Relaxed surfaces of GeSi3Sn4 (P-43m)

Miller indices refer to the conventional cell with roughly a = 6.0 Å. A slab's termination, or an adsorbate's site, needn't be the most stable one. Unless it was free, the lattice is the bulk crystal's, which may come from another functional.

A (100) slab (3 Ge, 9 Si and 12 Sn atoms), relaxed in r2SCAN with the first 12 atoms held:
24
Lattice="6.0436 0 0 0 6.0436 0 0 0 30.8874" pbc="T T F"
Ge 0 0 11.66
Si 3.022 3.022 11.66
Sn 1.524 1.524 13.184
Sn 4.52 4.52 13.184
Si 3.022 0 14.682
Si 0 3.022 14.682
Sn 4.52 1.524 16.18
Sn 1.524 4.52 16.18
Ge 0 0 17.704
Si 3.022 3.022 17.704
Sn 1.524 1.524 19.227
Sn 4.52 4.52 19.227
Sn 4.262 4.261 6.825
Sn 2.19 2.19 7.668
Si 5.978 3.114 8.578
Si 3.114 5.977 8.578
Sn 4.58 1.53 10.121
Sn 1.53 4.58 10.12
Si 2.981 0.048 20.744
Si 0.047 2.981 20.743
Sn 4.584 1.437 22.293
Sn 1.429 4.59 22.291
Si 3.832 3.839 23.029
Ge 5.429 5.436 23.89

A (100) slab (6 Ge, 18 Si and 24 Sn atoms), relaxed in r2SCAN:
48
Lattice="6.0436 0 0 0 12.0873 0 0 0 32.4109" pbc="T T F"
Si 3.32 9.802 7.261
Ge 4.785 11.625 7.982
Sn 1.824 4.105 8.264
Sn 4.057 1.979 8.748
Sn 1.257 10.676 8.726
Sn 4.079 8.004 8.956
Si 0.097 3.015 10.039
Si 2.96 5.87 10.005
Si 2.95 12.059 10.198
Si 0.033 8.974 10.262
Sn 4.615 4.527 11.564
Sn 1.483 1.548 11.699
Sn 1.568 7.417 11.661
Sn 4.47 10.513 11.703
Si 3.062 3.055 13.127
Ge 0.015 5.976 13.215
Si 3.004 8.975 13.2
Ge 6.029 12.055 13.194
Sn 4.493 1.509 14.681
Sn 1.564 4.48 14.723
Sn 4.532 7.509 14.722
Sn 1.49 10.492 14.701
Si 0.014 2.966 16.182
Si 3.043 6.003 16.244
Si 6.03 9.01 16.229
Si 3.001 12.046 16.167
Sn 1.511 1.465 17.689
Sn 4.553 4.449 17.71
Sn 1.551 7.553 17.73
Sn 4.48 10.523 17.688
Si 3.039 2.931 19.211
Ge 0.015 6.011 19.217
Ge 6.029 12.019 19.195
Si 2.982 9.099 19.284
Sn 4.476 1.373 20.75
Sn 1.574 4.469 20.708
Sn 4.561 7.592 20.712
Sn 1.429 10.571 20.847
Si 6.01 2.93 22.149
Si 3.094 6.015 22.213
Si 5.947 9.059 22.372
Si 3.083 11.914 22.405
Sn 1.964 1.961 23.455
Sn 4.787 4.632 23.685
Sn 1.987 8.022 23.663
Sn 4.219 10.149 24.146
Ge 1.259 5.581 24.429
Si 2.724 3.758 25.15

A (111) slab (3 Ge, 9 Si and 12 Sn atoms), relaxed in r2SCAN with the first 8 atoms held:
24
Lattice="8.547 0 0 4.2735 7.4019 0 0 0 22.1382" pbc="T T F"
Sn 8.547 2.488 10.629
Sn 6.428 6.158 10.629
Sn 10.666 6.158 10.629
Sn 4.273 2.467 10.658
Ge 0 0 11.509
Si 4.273 0 11.509
Si 2.137 3.701 11.509
Si 6.41 3.701 11.509
Sn 2.152 1.242 6.98
Sn 6.395 1.242 6.98
Sn 4.273 4.917 6.98
Sn 8.547 4.935 7.703
Si 8.547 2.357 7.965
Ge 4.273 2.467 7.974
Si 6.315 6.224 7.965
Si 10.779 6.224 7.965
Sn 0 0 14.239
Sn 6.543 3.778 14.181
Sn 10.551 3.778 14.181
Sn 8.547 7.249 14.181
Si 2.186 1.262 14.73
Si 6.361 1.262 14.73
Si 4.273 4.877 14.73
Ge 8.547 4.935 15.543

A (110) slab (3 Ge, 9 Si and 12 Sn atoms), relaxed in r2SCAN with the first 8 atoms held:
24
Lattice="6.0436 0 0 0 8.547 0 0 0 24.9816" pbc="T T F"
Sn 1.524 0 11.449
Si 3.022 2.137 11.431
Sn 1.524 4.273 11.413
Si 3.022 6.41 11.431
Si 0 0 13.568
Sn 4.52 2.119 13.568
Ge 0 4.273 13.568
Sn 4.52 6.428 13.568
Si 3.271 2.16 6.883
Si 3.271 6.387 6.883
Sn 2.002 0 7.623
Sn 1.94 4.273 7.649
Ge 6.018 0 9.273
Sn 4.484 2.158 9.251
Si 6.007 4.273 9.296
Sn 4.484 6.389 9.251
Sn 1.456 0 15.748
Si 2.985 2.121 15.703
Si 2.985 6.426 15.703
Sn 1.507 4.273 15.773
Sn 4.966 2.127 17.35
Sn 4.966 6.42 17.35
Si 0.204 4.273 18.082
Ge 0.273 0 18.223

A (211) slab (5 Ge, 15 Si and 20 Sn atoms), relaxed in r2SCAN with the first 12 atoms held:
40
Lattice="8.547 0 0 0 10.4679 0 0 0 26.6268" pbc="T T F"
Si 2.137 0 12.085
Si 6.41 0 12.085
Sn 2.119 2.61 12.075
Sn 6.428 2.61 12.075
Si 0 3.489 13.319
Ge 4.273 3.489 13.319
Sn 0 6.099 13.339
Sn 4.273 6.128 13.319
Sn 2.155 9.588 14.542
Sn 6.392 9.588 14.542
Si 2.137 6.979 14.552
Si 6.41 6.979 14.552
Sn 2.09 8.652 7.267
Sn 6.457 8.652 7.267
Ge 4.273 9.988 8.232
Si 0 10.002 8.311
Sn 0 2.087 8.833
Sn 4.273 2.099 8.841
Sn 2.165 6.304 9.4
Sn 6.382 6.304 9.4
Si 2.135 3.502 9.515
Si 6.412 3.502 9.515
Ge 0 6.88 10.838
Si 4.273 6.905 10.853
Sn 4.273 9.542 10.901
Sn 0 9.562 10.908
Si 4.273 0.088 15.685
Sn 0 2.566 15.818
Sn 4.273 2.7 15.806
Ge 0 10.252 15.921
Si 2.134 3.42 17.185
Si 6.413 3.42 17.185
Sn 2.226 6.576 17.173
Sn 6.321 6.576 17.173
Si 0 8.147 17.503
Si 2.185 1.289 18.211
Si 6.362 1.289 18.211
Sn 4.273 10.087 18.25
Ge 4.273 7.32 18.885
Sn 0 10.456 18.855
